Relaxed structures: In0.875Ga0.125As0.75Sb0.25/In0.9375Ga0.0625As on InAs(001)

Each layer is strained to the substrate's lattice, and an alloy is one quasirandom cell.

Bulk In0.875Ga0.125As0.75Sb0.25, strained in its (001) plane (12 As, 2 Ga, 14 In and 4 Sb atoms), relaxed in r2SCAN+rVV10:
32
Lattice="8.6069 0 0 0 8.6069 0 0 0 12.4071" pbc="T T T"
In 0.061 8.565 0.643
In 0.081 4.331 0.673
Ga 4.222 4.319 0.682
In 4.239 8.587 0.672
As 2.239 4.339 2.17
Sb 6.374 4.324 2.22
As 2.135 8.577 2.26
Sb 6.472 8.587 2.313
In 2.104 2.188 3.72
In 2.163 6.422 3.808
In 6.555 2.18 3.952
In 6.437 6.429 4.029
As 0.057 6.429 5.429
As 0.081 2.19 5.455
Sb 4.267 2.172 5.479
As 4.237 6.424 5.455
In 0.076 8.597 6.948
In 0.003 4.33 7.031
In 4.209 8.499 7.033
In 4.312 4.403 7.124
As 2.134 4.317 8.563
As 6.477 4.417 8.649
As 2.13 8.593 8.592
Sb 6.453 8.509 8.663
In 2.168 2.171 10.066
In 2.15 6.434 10.09
In 6.429 2.259 10.184
Ga 6.443 6.355 10.192
As 8.54 6.429 11.517
As 0.039 2.16 11.604
As 4.351 6.341 11.606
As 4.252 2.261 11.69

A superlattice of the two layers (41 As, 4 Ga, 44 In and 7 Sb atoms), relaxed in r2SCAN:
96
Lattice="8.6069 0 0 0 8.6069 0 0 0 36.7002" pbc="T T T"
In 4.197 0.013 0.75
In 0.079 4.321 0.683
Ga 4.194 4.299 0.73
In 0.097 8.589 0.693
As 2.215 4.317 2.213
Sb 6.371 4.325 2.23
As 2.123 8.599 2.35
Sb 6.476 8.592 2.323
In 2.098 2.2 3.792
In 2.157 6.412 3.837
In 6.565 2.183 3.963
In 6.438 6.432 4.038
As 0.049 6.429 5.448
As 0.066 2.195 5.494
Sb 4.286 2.176 5.503
As 4.241 6.422 5.467
In 4.211 8.497 7.042
In 0.068 8.594 6.966
In 8.604 4.337 7.052
In 4.315 4.406 7.14
As 2.134 4.318 8.569
As 2.131 8.595 8.594
As 6.476 4.42 8.66
Sb 6.45 8.507 8.677
In 2.167 2.172 10.07
In 2.153 6.437 10.088
In 6.433 2.263 10.186
Ga 6.444 6.353 10.197
As 8.543 6.424 11.508
As 0.04 2.164 11.606
As 4.353 6.342 11.598
As 4.254 2.263 11.685
In 0.051 8.559 13.031
In 0.086 4.336 13.08
Ga 4.216 4.323 13.077
In 4.251 8.585 13.061
Sb 6.369 4.329 14.608
As 2.245 4.35 14.575
As 2.137 8.56 14.62
Sb 6.472 8.582 14.711
In 2.112 2.162 16.065
In 2.178 6.444 16.209
In 6.558 2.186 16.331
In 6.437 6.422 16.426
Sb 4.255 2.148 17.832
As 0.104 2.171 17.791
As 0.063 6.433 17.812
As 4.247 6.45 17.868
In 0.046 0.002 19.315
In 0.052 4.298 19.356
In 4.27 4.373 19.462
In 4.276 8.528 19.46
As 6.491 4.31 20.871
As 6.5 8.595 20.862
As 2.13 4.303 20.971
As 2.121 8.603 20.951
In 6.466 2.147 22.385
In 6.491 6.455 22.398
In 2.15 2.145 22.482
In 2.126 6.458 22.46
As 4.325 6.455 23.903
As 4.344 2.149 23.952
As 8.575 2.15 23.967
As 8.594 6.454 23.962
In 4.337 8.582 25.449
In 4.336 4.326 25.451
In 8.579 4.313 25.474
In 8.578 8.594 25.472
As 2.158 0.002 26.925
As 2.157 4.3 26.932
As 6.454 4.402 27.03
As 6.453 8.508 27.024
In 2.149 2.147 28.441
In 6.458 2.147 28.434
In 2.148 6.458 28.433
Ga 6.457 6.459 28.431
As 4.41 6.459 29.833
As 4.31 2.147 29.927
As 8.599 2.138 29.949
As 8.499 6.468 29.853
In 4.34 4.327 31.382
In 8.565 4.329 31.398
In 4.337 8.583 31.396
In 8.565 8.58 31.45
As 2.157 4.324 32.84
As 2.175 8.588 32.889
As 6.443 4.305 32.955
As 6.421 8.606 32.999
In 2.17 2.175 34.36
In 2.188 6.434 34.392
In 6.419 2.171 34.498
In 6.408 6.436 34.495
As 0.042 2.149 35.899
As 0.037 6.457 35.874
As 4.238 2.254 36.006
As 4.25 6.36 36.032
